Relaxed structures from a DFT study of H at the coincidence interface of Ru(0001) with bcc Ta(110)

They can include metastable forms and reference structures, such as a clean host or a free molecule. Learned potentials proposed many of the starting structures, and made any amorphous part.

A periodic cell (HRu84Ta40), relaxed in r2SCAN with the first 22 atoms held:
125
Lattice="-4.0563 7.0257 0 -6.7605 -7.0257 0 -0.5443 -0.341 24.4468" pbc="T T T"
Ta -5.84 -5.061 20.402
Ta -8.843 -3.606 20.443
Ta -6.482 -2.196 20.449
Ta -9.472 -0.865 20.43
Ta -4.063 -0.865 20.43
Ta -7.08 0.648 20.432
Ta -1.671 0.648 20.432
Ta -4.488 1.965 20.402
Ta -7.491 3.42 20.443
Ta -5.131 4.83 20.449
Ru -6.695 -4.581 22.696
Ru -5.197 -2.349 22.712
Ru -7.977 -2.241 22.729
Ru -2.569 -2.241 22.729
Ru -9.255 0.135 22.736
Ru -3.846 0.135 22.736
Ru -7.994 2.344 22.735
Ru -2.585 2.344 22.735
Ru -5.344 2.445 22.696
Ru -3.846 4.677 22.712
Ru -6.494 -0.021 22.759
Ru -1.085 -0.021 22.759
Ru -6.045 -5.842 0.426
Ru -7.429 -3.501 0.42
Ru -4.716 -3.524 0.412
Ru -8.763 -1.155 0.419
Ru -6.044 -1.189 0.424
Ru -3.355 -1.155 0.419
Ru -7.377 1.162 0.442
Ru -4.693 1.184 0.426
Ru -1.968 1.162 0.442
Ru -6.077 3.524 0.42
Ru -3.364 3.501 0.412
Ru -4.692 5.837 0.425
Ru -6.061 -4.285 2.529
Ru -7.409 -1.95 2.525
Ru -4.697 -1.958 2.523
Ru -2 -1.95 2.525
Ru -8.754 0.392 2.528
Ru -6.046 0.383 2.532
Ru -3.345 0.392 2.529
Ru -0.637 0.383 2.533
Ru -7.41 2.731 2.527
Ru -4.71 2.741 2.529
Ru -2.002 2.731 2.527
Ru -3.344 5.067 2.524
Ru -6.058 -5.853 4.665
Ru -7.411 -3.515 4.675
Ru -4.708 -3.514 4.673
Ru -8.762 -1.173 4.67
Ru -6.055 -1.172 4.67
Ru -3.355 -1.173 4.67
Ru -7.411 1.169 4.668
Ru -4.706 1.172 4.665
Ru -2.002 1.169 4.667
Ru -6.059 3.51 4.674
Ru -3.355 3.512 4.672
Ru -4.703 5.854 4.67
Ru -6.056 -4.297 6.817
Ru -7.401 -1.96 6.808
Ru -4.703 -1.952 6.814
Ru -1.992 -1.96 6.805
Ru -8.767 0.384 6.811
Ru -6.069 0.396 6.808
Ru -3.359 0.385 6.809
Ru -0.659 0.398 6.808
Ru -7.416 2.734 6.819
Ru -4.704 2.728 6.816
Ru -2.006 2.736 6.818
Ru -3.348 5.074 6.812
Ru -6.074 -5.866 8.92
Ru -7.409 -3.526 8.928
Ru -4.717 -3.5 8.922
Ru -8.73 -1.186 8.904
Ru -6.057 -1.161 8.916
Ru -3.324 -1.185 8.9
Ru -7.443 1.178 8.921
Ru -4.723 1.159 8.917
Ru -2.036 1.179 8.916
Ru -6.058 3.495 8.922
Ru -3.364 3.527 8.92
Ru -4.702 5.864 8.909
Ru -4.665 -1.887 11.049
Ru -3.411 0.331 11.048
Ru -0.737 0.462 11.048
Ru -5.944 5.003 11.039
Ru -3.316 5.141 11.048
Ru -6.027 -4.363 11.069
Ru -7.287 -2.026 11.071
Ru -8.82 0.33 11.058
Ru -6.142 0.466 11.057
Ru -4.674 2.664 11.062
Ru -7.455 2.778 11.072
Ru -2.05 2.777 11.07
Ta -7.401 -4.3 13.342
Ta -2.671 -1.469 13.341
Ta -6.039 2.707 13.338
Ta -3.593 4.034 13.327
Ta -5.008 -2.954 13.352
Ta -8.028 -1.453 13.377
Ta -5.452 -0.151 13.372
Ta -10.816 -0.103 13.355
Ta -8.411 1.341 13.363
Ta -3.006 1.301 13.364
H -4.902 5.309 13.957
Ta -5.913 -4.998 15.727
Ta -8.872 -3.617 15.728
Ta -6.464 -2.202 15.739
Ta -9.422 -0.79 15.744
Ta -4.023 -0.798 15.725
Ta -6.975 0.595 15.744
Ta -4.561 2.02 15.724
Ta -7.522 3.404 15.725
Ta -1.57 0.608 15.755
Ta -5.115 4.807 15.8
Ta -7.384 -4.318 18.051
Ta -4.978 -2.9 18.069
Ta -7.935 -1.521 18.071
Ta -2.535 -1.52 18.082
Ta -10.932 -0.091 18.073
Ta -5.521 -0.095 18.066
Ta -8.479 1.31 18.072
Ta -3.073 1.309 18.071
Ta -6.033 2.704 18.055
Ta -3.623 4.121 18.082

A periodic cell (HRu84Ta40), relaxed in r2SCAN with the first 22 atoms held:
125
Lattice="-4.0563 7.0257 0 -6.7605 -7.0257 0 -0.5443 -0.341 24.4468" pbc="T T T"
Ta -5.84 -5.061 20.402
Ta -8.843 -3.606 20.443
Ta -6.482 -2.196 20.449
Ta -9.472 -0.865 20.43
Ta -4.063 -0.865 20.43
Ta -7.08 0.648 20.432
Ta -1.671 0.648 20.432
Ta -4.488 1.965 20.402
Ta -7.491 3.42 20.443
Ta -5.131 4.83 20.449
Ru -6.695 -4.581 22.696
Ru -5.197 -2.349 22.712
Ru -7.977 -2.241 22.729
Ru -2.569 -2.241 22.729
Ru -9.255 0.135 22.736
Ru -3.846 0.135 22.736
Ru -7.994 2.344 22.735
Ru -2.585 2.344 22.735
Ru -5.344 2.445 22.696
Ru -3.846 4.677 22.712
Ru -6.494 -0.021 22.759
Ru -1.085 -0.021 22.759
Ru -6.046 -5.841 0.426
Ru -7.429 -3.501 0.42
Ru -4.717 -3.524 0.412
Ru -8.763 -1.155 0.418
Ru -6.044 -1.188 0.424
Ru -3.355 -1.154 0.418
Ru -7.377 1.163 0.442
Ru -4.694 1.184 0.425
Ru -1.969 1.163 0.442
Ru -6.077 3.525 0.42
Ru -3.365 3.502 0.411
Ru -4.692 5.837 0.425
Ru -6.062 -4.284 2.529
Ru -4.697 -1.957 2.523
Ru -7.409 -1.949 2.523
Ru -2.001 -1.949 2.523
Ru -8.754 0.393 2.529
Ru -6.046 0.384 2.532
Ru -3.346 0.393 2.528
Ru -0.638 0.384 2.532
Ru -7.411 2.732 2.527
Ru -4.71 2.742 2.528
Ru -2.003 2.732 2.527
Ru -3.345 5.069 2.523
Ru -6.059 -5.852 4.664
Ru -7.412 -3.514 4.674
Ru -4.708 -3.512 4.672
Ru -8.763 -1.171 4.669
Ru -6.055 -1.17 4.668
Ru -3.355 -1.171 4.669
Ru -7.412 1.171 4.666
Ru -4.707 1.174 4.664
Ru -2.004 1.171 4.666
Ru -6.059 3.512 4.674
Ru -3.356 3.514 4.672
Ru -4.704 5.855 4.668
Ru -6.057 -4.295 6.813
Ru -7.401 -1.957 6.803
Ru -1.994 -1.958 6.806
Ru -4.703 -1.948 6.812
Ru -8.767 0.386 6.809
Ru -6.069 0.398 6.808
Ru -3.36 0.387 6.809
Ru -0.662 0.398 6.806
Ru -7.415 2.737 6.817
Ru -4.706 2.73 6.815
Ru -2.008 2.736 6.818
Ru -3.352 5.077 6.812
Ru -6.077 -5.865 8.915
Ru -7.411 -3.525 8.921
Ru -4.717 -3.495 8.917
Ru -8.732 -1.187 8.897
Ru -6.056 -1.158 8.914
Ru -3.324 -1.183 8.898
Ru -7.443 1.182 8.919
Ru -4.724 1.161 8.919
Ru -2.035 1.179 8.917
Ru -6.06 3.499 8.924
Ru -3.369 3.53 8.915
Ru -4.704 5.867 8.916
Ru -6.037 -4.353 11.041
Ru -8.824 0.331 11.041
Ru -7.299 -2.025 11.051
Ru -4.664 -1.882 11.051
Ru -3.413 0.336 11.053
Ru -6.149 0.466 11.064
Ru -0.732 0.465 11.057
Ru -4.68 2.667 11.066
Ru -7.458 2.785 11.068
Ru -2.053 2.777 11.063
Ru -5.941 5.002 11.059
Ru -3.312 5.143 11.052
Ta -7.437 -4.289 13.325
Ta -4.967 -2.928 13.342
Ta -8.365 1.294 13.332
Ta -6.039 2.731 13.344
Ta -3.643 4.073 13.348
Ta -8.018 -1.473 13.372
Ta -2.61 -1.45 13.372
Ta -10.85 -0.168 13.368
Ta -5.433 -0.145 13.374
Ta -3.029 1.331 13.359
H -5.67 -4.595 13.977
Ta -8.876 -3.62 15.725
Ta -6.463 -2.197 15.749
Ta -9.43 -0.803 15.728
Ta -4.023 -0.798 15.729
Ta -6.974 0.593 15.747
Ta -1.568 0.593 15.738
Ta -4.561 2.026 15.724
Ta -7.508 3.416 15.738
Ta -5.109 4.826 15.737
Ta -5.914 -5.02 15.807
Ta -7.392 -4.321 18.07
Ta -4.979 -2.904 18.076
Ta -7.941 -1.522 18.071
Ta -2.53 -1.522 18.07
Ta -10.932 -0.092 18.07
Ta -5.522 -0.093 18.067
Ta -8.476 1.302 18.089
Ta -3.072 1.307 18.069
Ta -6.028 2.704 18.051
Ta -3.626 4.123 18.067

A periodic cell (HRu84Ta40), relaxed in r2SCAN with the first 22 atoms held:
125
Lattice="-4.0563 7.0257 0 -6.7605 -7.0257 0 -0.5443 -0.341 24.4468" pbc="T T T"
Ta -5.84 -5.061 20.402
Ta -8.843 -3.606 20.443
Ta -6.482 -2.196 20.449
Ta -9.472 -0.865 20.43
Ta -4.063 -0.865 20.43
Ta -7.08 0.648 20.432
Ta -1.671 0.648 20.432
Ta -4.488 1.965 20.402
Ta -7.491 3.42 20.443
Ta -5.131 4.83 20.449
Ru -6.695 -4.581 22.696
Ru -5.197 -2.349 22.712
Ru -7.977 -2.241 22.729
Ru -2.569 -2.241 22.729
Ru -9.255 0.135 22.736
Ru -3.846 0.135 22.736
Ru -7.994 2.344 22.735
Ru -2.585 2.344 22.735
Ru -5.344 2.445 22.696
Ru -3.846 4.677 22.712
Ru -6.494 -0.021 22.759
Ru -1.085 -0.021 22.759
Ru -6.045 -5.845 0.427
Ru -7.428 -3.505 0.42
Ru -4.716 -3.527 0.413
Ru -8.762 -1.158 0.419
Ru -6.043 -1.192 0.425
Ru -3.354 -1.158 0.419
Ru -7.376 1.159 0.443
Ru -4.693 1.181 0.427
Ru -1.968 1.159 0.443
Ru -6.076 3.521 0.42
Ru -3.364 3.498 0.413
Ru -4.691 5.834 0.425
Ru -6.061 -4.29 2.531
Ru -7.407 -1.955 2.525
Ru -4.695 -1.963 2.524
Ru -1.999 -1.955 2.525
Ru -8.753 0.387 2.53
Ru -6.045 0.378 2.533
Ru -3.345 0.386 2.529
Ru -0.636 0.378 2.533
Ru -7.409 2.726 2.528
Ru -4.709 2.735 2.532
Ru -2.001 2.725 2.528
Ru -3.343 5.062 2.523
Ru -6.056 -5.862 4.666
Ru -7.409 -3.524 4.674
Ru -4.706 -3.521 4.675
Ru -8.76 -1.18 4.669
Ru -6.053 -1.18 4.671
Ru -3.353 -1.181 4.672
Ru -7.409 1.162 4.669
Ru -4.705 1.164 4.665
Ru -2.001 1.161 4.67
Ru -6.058 3.502 4.676
Ru -3.355 3.504 4.673
Ru -4.702 5.845 4.671
Ru -6.053 -4.308 6.819
Ru -7.399 -1.969 6.807
Ru -4.701 -1.961 6.815
Ru -1.99 -1.97 6.809
Ru -8.765 0.374 6.812
Ru -6.066 0.385 6.811
Ru -3.358 0.373 6.81
Ru -0.656 0.383 6.807
Ru -7.413 2.725 6.821
Ru -4.704 2.717 6.819
Ru -2.005 2.723 6.817
Ru -3.347 5.065 6.81
Ru -6.072 -5.88 8.922
Ru -7.403 -3.542 8.918
Ru -4.715 -3.51 8.924
Ru -8.73 -1.194 8.901
Ru -6.053 -1.175 8.924
Ru -3.322 -1.198 8.903
Ru -4.72 1.146 8.923
Ru -7.44 1.167 8.922
Ru -2.032 1.157 8.913
Ru -6.055 3.484 8.927
Ru -3.37 3.514 8.916
Ru -4.698 5.85 8.923
Ru -2.058 2.714 11.028
Ru -3.321 5.138 11.045
Ru -6.017 -4.374 11.07
Ru -7.287 -2.033 11.059
Ru -4.66 -1.898 11.055
Ru -8.814 0.329 11.061
Ru -3.407 0.32 11.059
Ru -6.145 0.447 11.064
Ru -0.728 0.447 11.061
Ru -4.679 2.648 11.08
Ru -7.457 2.766 11.072
Ru -5.94 4.984 11.069
H -8.63 -2.904 12.223
Ta -7.394 -4.288 13.348
Ta -6.047 2.736 13.349
Ta -4.995 -2.928 13.359
Ta -7.997 -1.382 13.406
Ta -2.612 -1.447 13.376
Ta -10.841 -0.134 13.386
Ta -5.416 -0.122 13.383
Ta -3.014 1.34 13.37
Ta -8.442 1.37 13.367
Ta -3.645 4.089 13.372
Ta -5.916 -4.983 15.732
Ta -8.875 -3.604 15.734
Ta -6.465 -2.183 15.745
Ta -9.433 -0.78 15.741
Ta -4.021 -0.783 15.732
Ta -6.976 0.614 15.745
Ta -1.566 0.61 15.744
Ta -4.56 2.039 15.729
Ta -7.523 3.423 15.727
Ta -5.114 4.835 15.743
Ta -7.386 -4.312 18.053
Ta -4.979 -2.892 18.071
Ta -7.938 -1.511 18.073
Ta -2.531 -1.516 18.072
Ta -10.932 -0.085 18.069
Ta -5.521 -0.085 18.071
Ta -8.48 1.318 18.074
Ta -3.07 1.314 18.073
Ta -6.032 2.71 18.052
Ta -3.627 4.132 18.072

A periodic cell (HRu84Ta40), relaxed in r2SCAN with the first 22 atoms held:
125
Lattice="-4.0563 7.0257 0 -6.7605 -7.0257 0 -0.5443 -0.341 24.4468" pbc="T T T"
Ta -5.84 -5.061 20.402
Ta -8.843 -3.606 20.443
Ta -6.482 -2.196 20.449
Ta -9.472 -0.865 20.43
Ta -4.063 -0.865 20.43
Ta -7.08 0.648 20.432
Ta -1.671 0.648 20.432
Ta -4.488 1.965 20.402
Ta -7.491 3.42 20.443
Ta -5.131 4.83 20.449
Ru -6.695 -4.581 22.696
Ru -5.197 -2.349 22.712
Ru -7.977 -2.241 22.729
Ru -2.569 -2.241 22.729
Ru -9.255 0.135 22.736
Ru -3.846 0.135 22.736
Ru -7.994 2.344 22.735
Ru -2.585 2.344 22.735
Ru -5.344 2.445 22.696
Ru -3.846 4.677 22.712
Ru -6.494 -0.021 22.759
Ru -1.085 -0.021 22.759
Ru -6.045 -5.841 0.426
Ru -7.428 -3.501 0.421
Ru -4.715 -3.523 0.413
Ru -8.762 -1.154 0.419
Ru -6.043 -1.188 0.424
Ru -3.353 -1.154 0.419
Ru -7.376 1.163 0.442
Ru -4.692 1.185 0.426
Ru -1.967 1.163 0.442
Ru -6.076 3.525 0.42
Ru -3.363 3.502 0.412
Ru -4.691 5.838 0.425
Ru -6.06 -4.283 2.529
Ru -4.694 -1.956 2.524
Ru -7.407 -1.948 2.524
Ru -1.998 -1.948 2.524
Ru -8.752 0.393 2.529
Ru -6.043 0.385 2.532
Ru -3.344 0.394 2.528
Ru -0.636 0.385 2.533
Ru -7.408 2.732 2.527
Ru -4.708 2.743 2.529
Ru -2 2.733 2.528
Ru -3.342 5.07 2.523
Ru -6.055 -5.851 4.666
Ru -7.409 -3.513 4.676
Ru -4.704 -3.511 4.672
Ru -8.76 -1.171 4.67
Ru -6.052 -1.169 4.668
Ru -3.351 -1.17 4.67
Ru -7.408 1.172 4.666
Ru -4.702 1.174 4.665
Ru -2 1.172 4.667
Ru -6.055 3.513 4.675
Ru -3.353 3.515 4.673
Ru -4.7 5.856 4.67
Ru -6.052 -4.294 6.814
Ru -7.397 -1.954 6.804
Ru -1.989 -1.956 6.808
Ru -4.697 -1.945 6.812
Ru -8.762 0.388 6.808
Ru -6.064 0.4 6.81
Ru -3.353 0.388 6.811
Ru -0.657 0.399 6.81
Ru -7.409 2.737 6.816
Ru -4.7 2.731 6.818
Ru -2.004 2.737 6.818
Ru -3.347 5.078 6.814
Ru -6.07 -5.873 8.918
Ru -7.415 -3.519 8.918
Ru -4.702 -3.486 8.913
Ru -8.728 -1.182 8.9
Ru -6.048 -1.157 8.917
Ru -3.319 -1.18 8.902
Ru -7.438 1.182 8.922
Ru -4.716 1.162 8.923
Ru -2.028 1.184 8.924
Ru -6.054 3.501 8.923
Ru -3.361 3.531 8.921
Ru -4.698 5.87 8.918
Ru -6.04 -4.339 10.988
Ru -7.296 -2.014 11.055
Ru -4.657 -1.883 11.06
Ru -8.814 0.327 11.051
Ru -3.404 0.335 11.057
Ru -6.138 0.469 11.064
Ru -0.727 0.465 11.075
Ru -4.674 2.67 11.065
Ru -7.437 2.787 11.06
Ru -2.041 2.785 11.078
Ru -5.939 5.003 11.062
Ru -3.307 5.145 11.059
H -5.703 -4.576 12.708
Ta -6.043 2.724 13.344
Ta -7.463 -4.297 13.376
Ta -4.971 -2.935 13.375
Ta -8.025 -1.484 13.381
Ta -2.611 -1.447 13.376
Ta -10.843 -0.162 13.384
Ta -5.439 -0.154 13.379
Ta -8.361 1.282 13.381
Ta -3.047 1.331 13.372
Ta -3.651 4.071 13.355
Ta -5.919 -5.013 15.749
Ta -8.895 -3.619 15.742
Ta -6.464 -2.217 15.747
Ta -9.433 -0.801 15.734
Ta -4.025 -0.802 15.729
Ta -1.575 0.597 15.743
Ta -4.574 2.024 15.732
Ta -7.525 3.405 15.73
Ta -5.117 4.826 15.739
Ta -6.972 0.58 15.755
Ta -7.387 -4.325 18.057
Ta -4.979 -2.904 18.073
Ta -7.94 -1.525 18.073
Ta -2.533 -1.521 18.071
Ta -10.934 -0.094 18.07
Ta -5.524 -0.096 18.07
Ta -8.483 1.306 18.076
Ta -3.075 1.306 18.072
Ta -6.036 2.704 18.053
Ta -3.63 4.123 18.071

A periodic cell (HRu84Ta40), relaxed in r2SCAN with the first 22 atoms held:
125
Lattice="-4.0563 7.0257 0 -6.7605 -7.0257 0 -0.5443 -0.341 24.4468" pbc="T T T"
Ta -5.84 -5.061 20.402
Ta -8.843 -3.606 20.443
Ta -6.482 -2.196 20.449
Ta -9.472 -0.865 20.43
Ta -4.063 -0.865 20.43
Ta -7.08 0.648 20.432
Ta -1.671 0.648 20.432
Ta -4.488 1.965 20.402
Ta -7.491 3.42 20.443
Ta -5.131 4.83 20.449
Ru -6.695 -4.581 22.696
Ru -5.197 -2.349 22.712
Ru -7.977 -2.241 22.729
Ru -2.569 -2.241 22.729
Ru -9.255 0.135 22.736
Ru -3.846 0.135 22.736
Ru -7.994 2.344 22.735
Ru -2.585 2.344 22.735
Ru -5.344 2.445 22.696
Ru -3.846 4.677 22.712
Ru -6.494 -0.021 22.759
Ru -1.085 -0.021 22.759
Ru -6.036 -5.839 0.427
Ru -7.418 -3.498 0.421
Ru -4.706 -3.522 0.413
Ru -8.753 -1.152 0.418
Ru -6.034 -1.186 0.425
Ru -3.344 -1.152 0.419
Ru -7.367 1.166 0.442
Ru -4.684 1.187 0.427
Ru -1.958 1.165 0.442
Ru -6.067 3.527 0.421
Ru -3.354 3.505 0.413
Ru -4.682 5.84 0.425
Ru -6.044 -4.279 2.529
Ru -4.678 -1.953 2.525
Ru -7.391 -1.945 2.526
Ru -1.982 -1.944 2.525
Ru -8.736 0.397 2.529
Ru -6.027 0.389 2.532
Ru -3.327 0.397 2.529
Ru -0.619 0.389 2.533
Ru -7.392 2.736 2.53
Ru -4.691 2.747 2.53
Ru -1.984 2.736 2.528
Ru -3.327 5.074 2.525
Ru -6.03 -5.844 4.668
Ru -7.384 -3.507 4.674
Ru -4.681 -3.505 4.675
Ru -8.735 -1.165 4.669
Ru -6.027 -1.164 4.669
Ru -3.326 -1.165 4.67
Ru -7.384 1.179 4.669
Ru -4.677 1.182 4.667
Ru -1.975 1.179 4.671
Ru -6.032 3.52 4.673
Ru -3.328 3.521 4.675
Ru -4.676 5.862 4.671
Ru -6.022 -4.284 6.817
Ru -7.366 -1.948 6.808
Ru -4.666 -1.94 6.816
Ru -1.956 -1.948 6.811
Ru -8.732 0.395 6.807
Ru -6.031 0.407 6.805
Ru -3.319 0.395 6.807
Ru -0.622 0.408 6.809
Ru -7.379 2.75 6.822
Ru -4.67 2.744 6.815
Ru -1.97 2.749 6.823
Ru -3.314 5.087 6.818
Ru -6.028 -5.851 8.922
Ru -7.37 -3.507 8.935
Ru -4.676 -3.484 8.922
Ru -8.69 -1.176 8.903
Ru -6.014 -1.153 8.911
Ru -3.279 -1.174 8.905
Ru -7.402 1.199 8.913
Ru -4.668 1.182 8.905
Ru -1.99 1.193 8.92
Ru -6.02 3.518 8.932
Ru -3.323 3.542 8.923
Ru -4.663 5.878 8.919
Ru -8.781 0.356 11.044
Ru -6.04 0.504 10.992
Ru -0.672 0.492 11.041
Ru -5.987 -4.343 11.068
Ru -7.24 -2.016 11.091
Ru -10.03 -1.883 11.058
Ru -4.618 -1.879 11.053
Ru -3.359 0.343 11.056
Ru -4.63 2.689 11.061
Ru -7.425 2.797 11.091
Ru -2.012 2.79 11.087
Ru -5.888 5.022 11.091
H -7.331 -0.038 12.26
Ta -6.084 2.682 13.347
Ta -7.424 -4.356 13.354
Ta -5.037 -2.97 13.356
Ta -8.105 -1.542 13.41
Ta -2.673 -1.497 13.381
Ta -10.913 -0.204 13.372
Ta -5.491 -0.194 13.37
Ta -8.507 1.316 13.396
Ta -3.071 1.3 13.371
Ta -3.692 4.036 13.353
Ta -5.952 -5.023 15.735
Ta -8.911 -3.651 15.73
Ta -9.476 -0.825 15.741
Ta -4.064 -0.822 15.733
Ta -7.016 0.571 15.749
Ta -1.607 0.564 15.739
Ta -4.6 1.997 15.724
Ta -7.558 3.382 15.729
Ta -5.152 4.795 15.747
Ta -6.505 -2.228 15.752
Ta -7.403 -4.338 18.055
Ta -4.998 -2.914 18.073
Ta -7.961 -1.538 18.075
Ta -2.554 -1.536 18.071
Ta -10.952 -0.11 18.072
Ta -5.545 -0.108 18.07
Ta -8.498 1.291 18.073
Ta -3.091 1.291 18.068
Ta -6.051 2.69 18.053
Ta -3.647 4.108 18.073

A periodic cell (HRu84Ta40), relaxed in r2SCAN with the first 22 atoms held:
125
Lattice="-4.0563 7.0257 0 -6.7605 -7.0257 0 -0.5443 -0.341 24.4468" pbc="T T T"
Ta -5.84 -5.061 20.402
Ta -8.843 -3.606 20.443
Ta -6.482 -2.196 20.449
Ta -9.472 -0.865 20.43
Ta -4.063 -0.865 20.43
Ta -7.08 0.648 20.432
Ta -1.671 0.648 20.432
Ta -4.488 1.965 20.402
Ta -7.491 3.42 20.443
Ta -5.131 4.83 20.449
Ru -6.695 -4.581 22.696
Ru -5.197 -2.349 22.712
Ru -7.977 -2.241 22.729
Ru -2.569 -2.241 22.729
Ru -9.255 0.135 22.736
Ru -3.846 0.135 22.736
Ru -7.994 2.344 22.735
Ru -2.585 2.344 22.735
Ru -5.344 2.445 22.696
Ru -3.846 4.677 22.712
Ru -6.494 -0.021 22.759
Ru -1.085 -0.021 22.759
Ru -6.048 -5.844 0.426
Ru -7.431 -3.504 0.42
Ru -4.719 -3.527 0.413
Ru -8.766 -1.157 0.419
Ru -6.046 -1.191 0.424
Ru -3.358 -1.158 0.42
Ru -7.38 1.16 0.443
Ru -4.696 1.182 0.426
Ru -1.971 1.159 0.443
Ru -6.079 3.522 0.42
Ru -3.366 3.499 0.413
Ru -4.694 5.835 0.425
Ru -6.067 -4.289 2.53
Ru -7.413 -1.954 2.525
Ru -4.701 -1.962 2.525
Ru -2.005 -1.954 2.524
Ru -8.759 0.388 2.529
Ru -6.05 0.379 2.533
Ru -3.35 0.388 2.529
Ru -0.642 0.379 2.534
Ru -7.415 2.727 2.529
Ru -4.714 2.737 2.53
Ru -2.006 2.727 2.528
Ru -3.348 5.064 2.524
Ru -6.065 -5.86 4.666
Ru -7.417 -3.521 4.677
Ru -4.715 -3.52 4.672
Ru -8.769 -1.179 4.673
Ru -6.063 -1.178 4.671
Ru -3.362 -1.178 4.672
Ru -7.419 1.162 4.668
Ru -4.713 1.166 4.666
Ru -2.009 1.163 4.667
Ru -6.066 3.504 4.674
Ru -3.362 3.506 4.672
Ru -4.71 5.848 4.67
Ru -6.065 -4.306 6.819
Ru -7.411 -1.967 6.81
Ru -4.714 -1.959 6.811
Ru -2.002 -1.967 6.805
Ru -8.778 0.377 6.813
Ru -6.077 0.389 6.811
Ru -3.368 0.379 6.811
Ru -0.669 0.389 6.812
Ru -7.427 2.724 6.818
Ru -4.712 2.72 6.814
Ru -2.017 2.726 6.82
Ru -3.36 5.066 6.811
Ru -6.089 -5.878 8.927
Ru -7.421 -3.541 8.923
Ru -4.728 -3.507 8.923
Ru -8.749 -1.195 8.905
Ru -6.066 -1.172 8.918
Ru -3.345 -1.191 8.896
Ru -4.734 1.15 8.927
Ru -7.454 1.169 8.923
Ru -2.042 1.17 8.923
Ru -6.07 3.471 8.911
Ru -3.375 3.517 8.922
Ru -4.705 5.861 8.918
Ru -6.007 5.01 10.976
Ru -6.035 -4.366 11.071
Ru -7.32 -2.039 11.052
Ru -4.678 -1.888 11.059
Ru -8.833 0.323 11.061
Ru -3.425 0.323 11.056
Ru -6.16 0.445 11.076
Ru -0.751 0.451 11.093
Ru -4.681 2.649 11.06
Ru -7.474 2.754 11.06
Ru -2.059 2.77 11.073
Ru -3.322 5.137 11.055
H -5.367 4.398 12.565
Ta -7.373 -4.28 13.344
Ta -4.966 -2.931 13.357
Ta -7.981 -1.425 13.377
Ta -2.608 -1.4 13.388
Ta -10.801 -0.117 13.394
Ta -5.41 -0.125 13.388
Ta -2.993 1.35 13.365
Ta -8.415 1.353 13.361
Ta -6.031 2.724 13.36
Ta -3.558 4.077 13.383
Ta -5.898 -4.985 15.729
Ta -8.847 -3.605 15.732
Ta -6.443 -2.186 15.739
Ta -9.41 -0.784 15.734
Ta -4.009 -0.777 15.739
Ta -6.96 0.614 15.743
Ta -1.551 0.607 15.748
Ta -4.549 2.046 15.732
Ta -7.507 3.427 15.729
Ta -5.092 4.843 15.758
Ta -7.376 -4.313 18.052
Ta -4.97 -2.893 18.07
Ta -7.929 -1.513 18.071
Ta -2.522 -1.514 18.076
Ta -10.922 -0.085 18.07
Ta -5.515 -0.084 18.07
Ta -8.472 1.316 18.073
Ta -3.063 1.316 18.075
Ta -6.027 2.713 18.054
Ta -3.618 4.132 18.073
